Relaxed structures from a DFT study of interstitial C at the C core of the basal 90° Shockley partial in SiC (P63mc)

They can include metastable forms and reference structures, such as a clean host or a free molecule. Learned potentials proposed many of the starting structures, and made any amorphous part.

The defect in the dipole's cell (C449Si448, charge +2), relaxed in r2SCAN:
897
Lattice="19.5527 -20.1928 -1.5565 17.7566 20.1928 1.5522 0 0 12.3107" pbc="T T T"
C 17.565 -17.966 -0.016
Si 19.356 -17.339 -0.013
C 19.444 -15.448 -0.013
Si 15.933 -14.795 -0.013
Si 21.231 -14.818 -0.013
C 15.966 -12.907 -0.012
C 21.278 -12.917 -0.014
Si 14.204 -12.278 -0.011
Si 19.508 -12.287 -0.013
Si 24.842 -12.301 -0.018
C 14.207 -10.407 -0.011
C 19.522 -10.397 -0.012
C 24.863 -10.393 -0.014
Si 12.433 -9.797 -0.01
Si 17.746 -9.772 -0.012
Si 23.082 -9.753 -0.012
Si 28.431 -9.764 -0.015
C 12.423 -7.925 -0.014
C 17.731 -7.881 -0.012
C 23.08 -7.843 -0.011
C 28.444 -7.834 -0.009
Si 8.885 -7.337 -0.012
Si 14.186 -7.3 -0.012
Si 19.5 -7.246 -0.011
Si 24.862 -7.2 -0.009
Si 30.236 -7.212 -0.017
C 8.895 -5.47 -0.018
C 14.156 -5.424 -0.014
C 19.453 -5.356 -0.012
C 24.837 -5.286 -0.005
C 30.263 -5.292 -0.021
Si 10.67 -4.918 -0.02
Si 5.419 -4.782 -0.004
Si 15.902 -4.766 -0.011
Si 21.216 -4.71 -0.012
Si 32.084 -4.696 -0.012
Si 26.625 -4.624 0.028
C 10.69 -3.088 -0.026
C 5.507 -2.889 0.003
C 15.813 -2.873 -0.01
C 21.108 -2.813 -0.016
C 32.162 -2.787 -0.018
Si 8.997 -2.471 -0.005
Si 14.038 -2.278 -0.009
Si 3.78 -2.224 0.003
Si 19.293 -2.203 -0.013
Si 24.658 -2.122 0.009
Si 30.377 -2.117 -0.03
C 13.844 -0.39 -0.001
C 3.955 -0.326 0.007
C 19.09 -0.317 -0.014
C 35.993 -0.304 -0.009
Si 12.075 0.214 0.019
C 26.573 -2.685 0.085
C 9.686 -0.531 0.431
Si 27.183 0.548 0.353
C 11.043 -0.593 1.302
Si 25.073 0.542 1.415
C 20.213 -17.977 1.53
Si 22.017 -17.353 1.534
C 22.104 -15.459 1.528
C 16.797 -15.433 1.525
Si 18.576 -14.807 1.525
Si 23.901 -14.837 1.527
C 13.321 -12.884 1.528
C 18.619 -12.913 1.526
C 23.945 -12.929 1.524
Si 16.854 -12.284 1.526
Si 22.171 -12.29 1.526
C 11.549 -10.41 1.53
C 16.862 -10.403 1.527
C 22.19 -10.391 1.527
C 27.537 -10.408 1.525
Si 9.773 -9.803 1.531
Si 15.088 -9.784 1.529
Si 20.409 -9.763 1.527
Si 25.758 -9.752 1.526
C 9.771 -7.936 1.526
C 15.073 -7.903 1.528
C 20.398 -7.864 1.528
C 25.765 -7.831 1.529
Si 11.543 -7.341 1.532
Si 16.838 -7.271 1.527
Si 22.173 -7.227 1.528
Si 27.552 -7.192 1.534
C 11.534 -5.482 1.532
C 6.274 -5.422 1.532
C 16.796 -5.39 1.525
C 22.13 -5.331 1.529
C 27.561 -5.27 1.544
Si 8.044 -4.843 1.528
Si 13.277 -4.826 1.527
Si 18.549 -4.737 1.528
Si 23.902 -4.678 1.531
Si 29.387 -4.663 1.531
C 2.893 -2.854 1.542
C 8.102 -2.95 1.523
C 13.231 -2.941 1.527
C 18.445 -2.843 1.526
C 23.791 -2.781 1.532
C 29.455 -2.761 1.531
Si 11.473 -2.413 1.508
Si 6.393 -2.259 1.529
Si 16.651 -2.237 1.531
Si 21.955 -2.177 1.529
Si 33.114 -2.179 1.526
C 6.582 -0.365 1.524
C 1.325 -0.312 1.545
C 16.458 -0.349 1.531
C 21.712 -0.293 1.526
C 33.345 -0.283 1.503
Si 8.361 0.25 1.536
Si 14.643 0.267 1.527
Si 19.911 0.328 1.533
Si 35.152 0.338 1.524
Si 29.926 0.401 1.516
C 8.726 2.115 1.478
C 14.36 2.142 1.539
C 3.322 2.205 1.543
C 19.725 2.219 1.537
C 24.912 2.388 1.549
Si 10.617 2.685 1.505
Si 5.135 2.823 1.538
Si 16.14 2.809 1.542
Si 21.466 2.871 1.537
Si 31.853 2.898 1.541
C 10.622 4.609 1.523
C 5.223 4.715 1.536
C 16.05 4.695 1.539
C 21.391 4.754 1.544
C 31.914 4.78 1.542
Si 7.029 5.324 1.52
Si 12.425 5.269 1.537
Si 17.824 5.35 1.542
Si 28.421 5.464 1.548
C 7.065 7.238 1.531
C 12.422 7.193 1.54
C 17.788 7.245 1.543
C 23.115 7.291 1.549
C 28.421 7.326 1.545
Si 10.642 7.843 1.537
Si 15.999 7.855 1.544
Si 21.337 7.895 1.546
C 10.653 9.764 1.542
C 16.002 9.754 1.546
C 21.33 9.775 1.546
C 26.643 9.785 1.546
Si 14.225 10.392 1.544
Si 19.557 10.401 1.546
Si 24.867 10.396 1.547
C 14.252 12.302 1.547
C 19.578 12.294 1.547
C 24.87 12.269 1.546
Si 16.041 12.926 1.547
Si 21.353 12.913 1.547
C 16.098 14.822 1.549
C 21.401 14.799 1.549
Si 27.663 -2.103 1.599
Si 3.123 0.315 1.55
C 30.077 2.29 1.555
Si 26.659 3.002 1.596
C 26.66 4.852 1.572
Si 23.14 5.412 1.551
Si 26.647 7.924 1.551
Si 17.894 15.451 1.55
C 18.003 17.35 1.553
Si 16.252 17.993 1.55
C 28.154 -0.241 1.716
Si 24.693 -2.124 3.042
C 9.044 -0.415 3.038
C 30.796 -0.251 3.015
C 24.419 -0.237 3
Si 22.56 0.365 3.046
C 17.561 -17.964 3.063
Si 19.352 -17.337 3.066
C 19.44 -15.446 3.065
Si 15.943 -14.782 3.065
Si 21.228 -14.816 3.065
C 15.973 -12.9 3.066
C 21.276 -12.916 3.064
Si 14.206 -12.28 3.069
Si 19.506 -12.287 3.065
Si 24.844 -12.3 3.062
C 14.208 -10.409 3.069
C 19.521 -10.397 3.066
C 24.864 -10.392 3.065
Si 12.435 -9.801 3.069
Si 17.744 -9.773 3.067
Si 23.083 -9.753 3.065
Si 28.431 -9.762 3.066
C 12.428 -7.935 3.068
C 17.729 -7.882 3.068
C 23.08 -7.843 3.067
C 28.444 -7.832 3.073
Si 8.891 -7.336 3.064
Si 14.187 -7.3 3.069
Si 19.498 -7.247 3.068
Si 24.862 -7.2 3.067
Si 30.237 -7.212 3.075
C 8.903 -5.472 3.057
C 14.158 -5.424 3.07
C 19.451 -5.358 3.069
C 24.839 -5.288 3.067
C 30.265 -5.293 3.082
Si 10.66 -4.866 3.069
Si 5.424 -4.777 3.072
Si 15.91 -4.781 3.069
Si 21.214 -4.711 3.068
Si 32.09 -4.703 3.073
Si 26.628 -4.626 3.073
C 10.669 -2.998 3.07
C 5.521 -2.88 3.073
C 15.833 -2.901 3.07
C 21.101 -2.817 3.067
C 32.18 -2.803 3.077
C 26.58 -2.689 3.073
Si 8.963 -2.309 3.057
Si 14.054 -2.327 3.075
Si 3.791 -2.223 3.08
Si 19.287 -2.206 3.069
Si 30.409 -2.122 3.069
C 14.015 -0.487 3.077
C 3.978 -0.327 3.088
C 19.073 -0.32 3.067
C 35.989 -0.302 3.073
Si 10.833 0.162 3.096
Si 0.49 0.326 3.089
Si 5.774 0.285 3.1
Si 17.272 0.302 3.074
Si 32.555 0.366 3.053
C 11.46 2.006 3.066
C 6.016 2.171 3.078
C 17.065 2.192 3.073
C 22.355 2.25 3.077
C 32.699 2.255 3.075
C 27.521 2.378 3.143
Si 13.363 2.665 3.073
Si 7.849 2.782 3.052
Si 18.82 2.841 3.073
Si 24.067 2.938 3.099
Si 34.477 2.873 3.074
Si 29.273 3.003 3.088
C 13.319 4.602 3.074
C 7.915 4.676 3.06
C 18.732 4.726 3.078
C 24.026 4.807 3.099
C 29.293 4.851 3.082
Si 9.728 5.275 3.07
Si 15.118 5.294 3.077
Si 20.492 5.378 3.081
Si 31.065 5.438 3.081
Si 25.777 5.454 3.106
C 9.745 7.202 3.075
C 15.1 7.208 3.079
C 20.457 7.266 3.083
C 25.766 7.318 3.093
Si 13.317 7.841 3.078
Si 7.967 7.867 3.075
Si 18.675 7.878 3.081
Si 23.99 7.914 3.088
Si 29.307 7.921 3.084
C 13.326 9.752 3.081
C 18.671 9.766 3.083
C 23.984 9.782 3.085
Si 11.55 10.41 3.081
Si 16.895 10.395 3.082
Si 22.212 10.404 3.085
C 11.569 12.337 3.084
C 16.921 12.295 3.085
C 22.226 12.289 3.086
Si 13.367 12.944 3.084
Si 18.703 12.922 3.086
Si 23.998 12.89 3.085
C 13.413 14.847 3.085
C 18.76 14.814 3.088
Si 20.544 15.442 3.089
Si 15.224 15.464 3.087
C 15.326 17.365 3.087
Si 18.908 17.984 3.093
Si 27.861 0.572 3.425
Si 29.978 0.542 4.485
C 20.212 -17.975 4.603
Si 22.014 -17.35 4.608
C 22.102 -15.456 4.603
C 16.794 -15.435 4.603
Si 18.573 -14.807 4.604
Si 23.899 -14.834 4.602
C 13.319 -12.89 4.608
C 18.617 -12.913 4.604
C 23.943 -12.927 4.601
Si 16.853 -12.283 4.606
Si 22.17 -12.288 4.602
C 11.55 -10.411 4.609
C 16.861 -10.402 4.607
C 22.189 -10.39 4.604
C 27.536 -10.405 4.603
Si 9.775 -9.806 4.607
Si 15.088 -9.783 4.608
Si 20.409 -9.761 4.605
Si 25.759 -9.749 4.604
C 9.773 -7.943 4.6
C 15.073 -7.901 4.61
C 20.4 -7.861 4.606
C 25.764 -7.827 4.607
Si 11.542 -7.338 4.604
Si 16.837 -7.27 4.61
Si 22.176 -7.224 4.606
Si 27.547 -7.182 4.612
C 11.532 -5.479 4.603
C 6.273 -5.433 4.605
C 16.794 -5.388 4.613
C 22.137 -5.325 4.606
C 27.539 -5.246 4.623
Si 8.043 -4.849 4.59
Si 13.27 -4.816 4.611
Si 18.546 -4.736 4.609
Si 23.913 -4.671 4.605
Si 29.343 -4.613 4.608
C 8.099 -2.979 4.563
C 2.899 -2.852 4.62
C 13.217 -2.928 4.615
C 18.44 -2.842 4.61
C 23.824 -2.765 4.597
C 29.339 -2.635 4.604
Si 6.405 -2.271 4.618
Si 16.645 -2.235 4.612
Si 21.967 -2.175 4.6
Si 33.126 -2.179 4.607
C 1.354 -0.312 4.632
C 16.444 -0.348 4.615
C 21.716 -0.293 4.579
C 33.349 -0.284 4.604
Si 8.363 0.249 4.555
Si 14.618 0.269 4.636
Si 19.91 0.329 4.597
Si 35.151 0.338 4.613
Si 25.121 0.397 4.592
C 8.735 2.123 4.588
C 14.364 2.145 4.605
C 3.342 2.2 4.634
C 19.721 2.219 4.61
C 24.956 2.29 4.629
C 30.13 2.388 4.62
Si 10.621 2.696 4.622
Si 5.163 2.804 4.64
Si 16.141 2.809 4.605
Si 21.46 2.871 4.613
Si 31.885 2.939 4.616
C 10.627 4.619 4.616
C 5.233 4.705 4.625
C 16.052 4.696 4.613
C 21.388 4.755 4.619
C 26.658 4.839 4.647
C 31.932 4.807 4.618
Si 7.036 5.323 4.615
Si 12.429 5.274 4.613
Si 17.825 5.35 4.614
Si 23.134 5.424 4.626
Si 28.421 5.453 4.631
C 7.067 7.239 4.616
C 12.425 7.198 4.616
C 17.789 7.245 4.618
C 23.111 7.298 4.626
C 28.422 7.319 4.625
Si 10.644 7.848 4.614
Si 16.001 7.857 4.615
Si 21.335 7.898 4.622
Si 26.648 7.922 4.629
C 10.654 9.767 4.619
C 16.002 9.755 4.618
C 21.328 9.776 4.622
C 26.643 9.782 4.623
Si 14.226 10.395 4.618
Si 19.557 10.402 4.622
Si 24.869 10.396 4.623
C 14.252 12.305 4.622
C 19.578 12.296 4.624
C 24.874 12.27 4.621
Si 16.041 12.927 4.623
Si 21.354 12.915 4.625
C 16.098 14.824 4.625
C 21.404 14.803 4.626
Si 17.894 15.453 4.627
C 18.004 17.352 4.631
Si 16.251 17.993 4.628
Si 11.45 -2.387 4.651
Si 27.391 -2.074 4.666
C 6.594 -0.372 4.659
Si 3.173 0.31 4.652
Si 26.663 2.983 4.67
C 26.899 -0.233 4.779
C 10.964 -0.577 4.902
C 9.475 -0.569 5.731
C 17.562 -17.965 6.137
Si 19.35 -17.337 6.139
C 19.44 -15.446 6.141
Si 15.933 -14.795 6.143
Si 21.226 -14.814 6.14
C 15.966 -12.907 6.144
C 21.275 -12.915 6.141
Si 14.204 -12.278 6.145
Si 19.506 -12.286 6.142
Si 24.843 -12.298 6.138
C 14.206 -10.407 6.146
C 19.521 -10.396 6.144
C 24.863 -10.391 6.142
Si 12.433 -9.797 6.148
Si 17.745 -9.771 6.145
Si 23.082 -9.752 6.143
Si 28.432 -9.759 6.141
C 12.422 -7.926 6.148
C 17.731 -7.88 6.147
C 23.08 -7.842 6.145
C 28.444 -7.831 6.146
Si 8.889 -7.35 6.136
Si 14.183 -7.294 6.148
Si 19.499 -7.246 6.146
Si 24.862 -7.199 6.146
Si 30.237 -7.211 6.138
C 8.902 -5.5 6.122
C 19.453 -5.355 6.146
C 30.264 -5.291 6.134
Si 5.418 -4.797 6.144
Si 15.896 -4.76 6.149
Si 21.216 -4.709 6.144
Si 32.084 -4.696 6.143
C 5.507 -2.907 6.143
C 21.106 -2.812 6.141
C 32.162 -2.787 6.137
Si 8.991 -2.39 6.064
Si 19.29 -2.203 6.145
Si 30.376 -2.117 6.125
C 19.081 -0.316 6.144
C 24.261 -0.258 6.103
C 36 -0.304 6.145
C 30.637 -0.221 6.079
Si 22.503 0.359 6.128
Si 32.495 0.373 6.123
C 11.672 2.12 6.133
C 17.062 2.196 6.148
C 22.346 2.25 6.149
Si 7.92 2.76 6.15
Si 13.453 2.786 6.143
Si 18.82 2.842 6.15
C 14.15 -5.416 6.152
C 24.837 -5.285 6.15
Si 10.663 -4.9 6.154
Si 26.625 -4.624 6.183
C 10.675 -3.072 6.17
C 15.803 -2.868 6.151
C 26.573 -2.685 6.24
Si 14.021 -2.266 6.155
Si 3.797 -2.228 6.165
Si 24.658 -2.122 6.164
C 13.799 -0.38 6.162
C 4.046 -0.334 6.215
Si 11.999 0.229 6.193
Si 0.49 0.326 6.16
Si 17.27 0.306 6.155
C 6.071 2.157 6.193
C 32.687 2.256 6.153
C 27.511 2.36 6.221
Si 24.063 2.942 6.15
Si 34.471 2.87 6.154
Si 29.265 2.956 6.174
C 7.935 4.67 6.154
C 13.37 4.677 6.151
C 18.732 4.728 6.154
C 24.024 4.808 6.158
C 29.288 4.823 6.168
Si 9.742 5.292 6.155
Si 15.148 5.33 6.153
Si 20.493 5.377 6.157
Si 31.059 5.427 6.159
Si 25.777 5.451 6.18
C 9.749 7.214 6.155
C 15.116 7.231 6.157
C 20.458 7.266 6.16
C 25.766 7.317 6.17
Si 7.969 7.872 6.154
Si 13.327 7.851 6.153
Si 18.676 7.879 6.158
Si 23.99 7.913 6.165
Si 29.308 7.921 6.162
C 13.33 9.757 6.156
C 18.67 9.767 6.159
C 23.984 9.78 6.162
Si 11.553 10.409 6.158
Si 16.895 10.395 6.158
Si 22.211 10.401 6.161
C 11.575 12.328 6.162
C 16.92 12.296 6.161
C 22.224 12.285 6.162
Si 13.37 12.942 6.163
Si 18.702 12.922 6.162
Si 23.997 12.885 6.16
C 13.42 14.844 6.166
C 18.76 14.814 6.165
Si 20.546 15.442 6.166
Si 15.227 15.462 6.165
C 15.333 17.363 6.167
Si 18.914 17.985 6.172
Si 5.909 0.26 6.259
Si 27.184 0.548 6.507
Si 9.46 0.217 7.442
Si 8.037 -4.879 7.645
C 8.078 -3.035 7.584
Si 25.072 0.542 7.571
C 8.965 2.11 7.612
C 20.205 -17.976 7.678
Si 22.006 -17.347 7.677
C 22.098 -15.454 7.678
C 16.796 -15.433 7.68
Si 18.574 -14.806 7.68
Si 23.895 -14.831 7.672
C 13.321 -12.884 7.684
C 18.618 -12.912 7.681
C 23.941 -12.925 7.676
Si 16.853 -12.284 7.682
Si 22.168 -12.287 7.679
C 11.548 -10.411 7.687
C 16.861 -10.402 7.683
C 22.189 -10.389 7.682
C 27.538 -10.404 7.68
Si 9.773 -9.802 7.689
Si 15.088 -9.783 7.684
Si 20.409 -9.761 7.683
Si 25.759 -9.751 7.681
C 9.77 -7.935 7.685
C 15.074 -7.901 7.684
C 20.399 -7.863 7.684
C 25.765 -7.829 7.684
Si 11.541 -7.333 7.692
Si 16.836 -7.265 7.685
Si 22.174 -7.226 7.684
Si 27.552 -7.191 7.689
C 11.528 -5.473 7.698
C 6.262 -5.446 7.684
C 16.792 -5.379 7.685
C 22.131 -5.33 7.684
C 27.562 -5.269 7.7
Si 13.264 -4.798 7.689
Si 18.545 -4.732 7.684
Si 23.902 -4.678 7.687
Si 29.388 -4.662 7.687
C 2.897 -2.863 7.697
C 13.199 -2.907 7.696
C 18.438 -2.838 7.684
C 23.791 -2.78 7.687
C 29.455 -2.761 7.686
Si 6.383 -2.349 7.694
Si 11.434 -2.313 7.686
Si 16.641 -2.225 7.688
Si 21.956 -2.177 7.684
Si 33.114 -2.179 7.68
C 11.224 -0.421 7.749
C 1.335 -0.313 7.699
C 16.427 -0.338 7.694
C 21.712 -0.292 7.68
C 33.343 -0.284 7.656
Si 3.139 0.312 7.711
Si 14.616 0.281 7.705
Si 19.91 0.33 7.687
Si 35.148 0.338 7.674
Si 29.926 0.402 7.671
C 3.331 2.204 7.702
C 14.384 2.172 7.691
C 19.723 2.221 7.689
C 30.077 2.29 7.71
C 24.911 2.388 7.705
Si 5.154 2.813 7.7
Si 10.752 2.768 7.676
Si 16.155 2.821 7.69
Si 21.465 2.872 7.691
Si 31.853 2.897 7.696
C 5.229 4.711 7.695
C 10.68 4.665 7.689
C 16.062 4.709 7.693
C 21.391 4.755 7.698
C 31.914 4.779 7.697
C 26.66 4.851 7.727
Si 7.036 5.327 7.681
Si 12.463 5.315 7.692
Si 17.832 5.356 7.694
Si 23.14 5.413 7.705
Si 28.421 5.463 7.703
C 7.066 7.242 7.691
C 12.437 7.223 7.695
C 17.794 7.25 7.697
C 23.115 7.29 7.704
C 28.422 7.325 7.7
Si 10.649 7.854 7.695
Si 16.007 7.867 7.696
Si 21.337 7.894 7.7
Si 26.648 7.923 7.707
C 10.655 9.771 7.698
C 16.004 9.761 7.698
C 21.328 9.773 7.699
C 26.643 9.784 7.702
Si 14.227 10.396 7.698
Si 19.556 10.4 7.699
Si 24.867 10.393 7.7
C 14.252 12.305 7.701
C 19.575 12.292 7.701
C 24.87 12.263 7.698
Si 16.042 12.926 7.701
Si 21.351 12.908 7.701
C 16.099 14.823 7.704
C 21.398 14.793 7.702
Si 17.895 15.451 7.705
C 18.007 17.349 7.708
Si 16.255 17.993 7.705
Si 27.662 -2.103 7.754
Si 26.659 3.001 7.752
C 6.755 -0.511 7.894
C 28.153 -0.241 7.87
C 8.275 -0.519 8.633
Si 8.83 -2.346 9.105
Si 7.926 2.736 9.146
C 17.56 -17.965 9.217
Si 19.349 -17.337 9.218
C 19.439 -15.446 9.219
Si 15.943 -14.783 9.221
Si 21.226 -14.815 9.217
C 15.972 -12.901 9.222
C 21.275 -12.915 9.219
Si 14.206 -12.28 9.224
Si 19.505 -12.286 9.22
Si 24.843 -12.301 9.213
C 14.208 -10.41 9.224
C 19.521 -10.396 9.222
C 24.864 -10.393 9.219
Si 12.435 -9.801 9.224
Si 17.744 -9.771 9.222
Si 23.083 -9.753 9.22
Si 28.431 -9.761 9.221
C 12.429 -7.935 9.222
C 17.73 -7.88 9.222
C 23.081 -7.843 9.222
C 28.444 -7.832 9.229
Si 8.887 -7.331 9.221
Si 14.187 -7.295 9.221
Si 19.498 -7.246 9.222
Si 24.863 -7.2 9.223
Si 30.237 -7.212 9.231
C 8.888 -5.463 9.211
C 14.155 -5.417 9.22
C 19.451 -5.356 9.223
C 24.84 -5.288 9.223
C 30.265 -5.292 9.238
Si 5.417 -4.804 9.232
Si 10.636 -4.84 9.211
Si 15.898 -4.757 9.223
Si 21.214 -4.71 9.223
Si 32.09 -4.703 9.229
Si 26.628 -4.626 9.228
C 5.512 -2.923 9.246
C 10.596 -2.939 9.213
C 15.804 -2.864 9.226
C 21.101 -2.816 9.222
C 32.179 -2.803 9.232
C 26.58 -2.689 9.229
Si 14.025 -2.256 9.226
Si 3.789 -2.24 9.238
Si 19.287 -2.203 9.223
Si 24.694 -2.124 9.197
Si 30.408 -2.123 9.224
C 19.071 -0.317 9.219
C 30.795 -0.252 9.17
C 35.981 -0.303 9.221
C 24.42 -0.237 9.155
Si 0.476 0.326 9.232
Si 17.272 0.309 9.226
Si 22.56 0.366 9.201
Si 32.554 0.366 9.208
C 6.049 2.146 9.219
C 11.677 2.12 9.237
C 17.07 2.201 9.23
C 22.353 2.251 9.232
C 32.698 2.255 9.23
Si 13.464 2.789 9.237
Si 18.824 2.846 9.229
Si 34.475 2.873 9.229
Si 29.273 3.003 9.244
C 7.939 4.651 9.197
C 13.374 4.681 9.232
C 18.736 4.731 9.234
C 29.293 4.851 9.238
Si 9.748 5.282 9.223
Si 15.153 5.335 9.234
Si 20.494 5.38 9.237
Si 31.065 5.437 9.236
C 9.749 7.208 9.232
C 15.117 7.236 9.236
C 20.46 7.268 9.239
C 25.766 7.318 9.249
Si 7.97 7.871 9.229
Si 13.328 7.856 9.236
Si 18.678 7.88 9.237
Si 23.99 7.913 9.244
Si 29.307 7.92 9.24
C 13.329 9.762 9.239
C 18.671 9.767 9.238
C 23.983 9.781 9.241
Si 11.551 10.415 9.238
Si 16.896 10.397 9.238
Si 22.21 10.399 9.24
C 11.569 12.339 9.24
C 16.92 12.296 9.24
C 22.22 12.279 9.24
Si 13.368 12.945 9.24
Si 18.702 12.92 9.241
Si 23.992 12.877 9.237
C 13.414 14.848 9.24
C 18.759 14.811 9.243
Si 20.545 15.434 9.243
Si 15.224 15.463 9.242
C 15.325 17.364 9.241
Si 18.912 17.982 9.248
C 13.786 -0.37 9.259
C 3.966 -0.34 9.253
Si 11.961 0.23 9.261
Si 5.76 0.256 9.274
C 27.521 2.378 9.299
Si 24.066 2.939 9.255
C 24.026 4.807 9.254
Si 25.777 5.454 9.262
Si 27.862 0.572 9.581
Si 8.324 0.237 10.379
Si 29.978 0.542 10.641
Si 23.898 -14.833 10.749
C 11.529 -5.471 10.739
C 8.099 -2.931 10.746
C 21.717 -0.292 10.733
Si 19.912 0.33 10.749
Si 25.12 0.397 10.748
C 8.772 2.084 10.701
Si 7.035 5.314 10.745
C 20.21 -17.976 10.756
Si 22.01 -17.348 10.755
C 22.102 -15.456 10.755
C 16.796 -15.436 10.76
Si 18.575 -14.808 10.76
C 13.318 -12.89 10.763
C 18.618 -12.914 10.76
C 23.943 -12.928 10.753
Si 16.854 -12.284 10.761
Si 22.17 -12.289 10.757
C 11.548 -10.409 10.763
C 16.862 -10.403 10.761
C 22.19 -10.391 10.759
C 27.536 -10.409 10.756
Si 9.773 -9.8 10.764
Si 15.089 -9.783 10.761
Si 20.41 -9.761 10.76
Si 25.758 -9.752 10.759
C 9.769 -7.932 10.76
C 15.074 -7.901 10.76
C 20.4 -7.861 10.761
C 25.764 -7.829 10.762
Si 11.542 -7.335 10.75
Si 16.837 -7.266 10.76
Si 22.176 -7.224 10.761
Si 27.547 -7.183 10.768
C 6.274 -5.429 10.77
C 16.793 -5.381 10.76
C 22.137 -5.325 10.761
C 27.539 -5.246 10.779
Si 8.039 -4.837 10.751
Si 13.275 -4.818 10.757
Si 18.546 -4.733 10.761
Si 23.913 -4.671 10.76
Si 29.343 -4.614 10.764
C 2.891 -2.86 10.774
C 13.22 -2.93 10.758
C 18.44 -2.839 10.761
C 23.825 -2.765 10.752
C 29.339 -2.635 10.759
Si 11.461 -2.402 10.757
Si 6.383 -2.27 10.785
Si 16.646 -2.226 10.762
Si 21.968 -2.175 10.754
Si 33.125 -2.18 10.762
Si 27.391 -2.074 10.822
C 11.208 -0.499 10.829
C 6.597 -0.378 10.833
C 1.319 -0.313 10.772
C 16.446 -0.339 10.765
C 33.347 -0.285 10.759
Si 3.115 0.314 10.781
Si 14.647 0.283 10.77
Si 35.148 0.338 10.767
C 3.325 2.204 10.768
C 14.394 2.172 10.776
C 19.721 2.221 10.767
C 24.955 2.29 10.784
C 30.13 2.388 10.776
Si 10.683 2.68 10.754
Si 5.146 2.817 10.756
Si 16.161 2.822 10.772
Si 21.46 2.872 10.77
Si 31.886 2.938 10.772
Si 26.663 2.983 10.826
C 10.641 4.61 10.766
C 5.226 4.712 10.76
C 16.064 4.709 10.773
C 21.389 4.756 10.776
C 26.657 4.839 10.803
C 31.932 4.807 10.774
Si 12.441 5.289 10.769
Si 17.833 5.357 10.774
Si 23.135 5.425 10.783
Si 28.421 5.453 10.786
C 7.067 7.233 10.761
C 12.426 7.206 10.771
C 17.794 7.251 10.776
C 23.112 7.298 10.782
C 28.421 7.318 10.781
Si 10.644 7.85 10.771
Si 16.007 7.866 10.776
Si 21.335 7.898 10.779
Si 26.648 7.923 10.785
C 10.654 9.768 10.775
C 16.004 9.761 10.778
C 21.327 9.775 10.78
C 26.643 9.784 10.78
Si 14.226 10.397 10.778
Si 19.555 10.4 10.779
Si 24.868 10.396 10.78
C 14.251 12.306 10.779
C 19.574 12.291 10.78
C 24.871 12.27 10.778
Si 16.041 12.926 10.78
Si 21.35 12.906 10.78
C 16.097 14.823 10.78
C 21.397 14.789 10.783
Si 17.893 15.451 10.781
C 18.001 17.35 10.783
Si 16.248 17.993 10.781
C 26.899 -0.233 10.935
C 9.834 -0.381 11.347
C 30.638 -0.221 12.235
C 24.259 -0.259 12.259
Si 0.48 0.326 12.314
Si 5.749 0.297 12.324
Si 17.284 0.306 12.3
Si 22.502 0.358 12.284
Si 32.496 0.372 12.279
C 11.656 2.087 12.306
C 6.004 2.177 12.3
C 17.066 2.196 12.313
C 22.347 2.25 12.305
C 32.689 2.255 12.309
Si 7.845 2.755 12.253
Si 13.444 2.782 12.308
Si 18.823 2.842 12.311
Si 24.063 2.942 12.306
Si 34.473 2.869 12.311
Si 29.265 2.956 12.33
C 7.918 4.66 12.28
C 13.361 4.669 12.309
C 18.734 4.728 12.314
C 24.024 4.808 12.314
C 29.287 4.823 12.323
Si 9.728 5.274 12.296
Si 15.144 5.327 12.31
Si 20.493 5.378 12.316
Si 31.058 5.428 12.315
Si 25.777 5.451 12.335
C 9.745 7.202 12.306
C 15.112 7.228 12.312
C 20.458 7.266 12.318
C 25.766 7.317 12.325
Si 13.321 7.843 12.314
Si 7.967 7.866 12.304
Si 18.676 7.879 12.317
Si 23.99 7.913 12.321
Si 29.307 7.922 12.317
C 13.328 9.752 12.316
C 18.67 9.766 12.318
C 23.984 9.781 12.319
Si 11.552 10.407 12.315
Si 16.895 10.394 12.318
Si 22.212 10.402 12.318
C 11.575 12.326 12.318
C 16.92 12.295 12.319
C 22.225 12.286 12.319
Si 13.37 12.942 12.32
Si 18.701 12.92 12.319
Si 23.999 12.886 12.319
C 13.419 14.844 12.322
C 18.757 14.812 12.321
Si 20.542 15.437 12.321
Si 15.227 15.462 12.321
C 15.332 17.363 12.322
Si 18.905 17.982 12.323
C 27.511 2.36 12.377
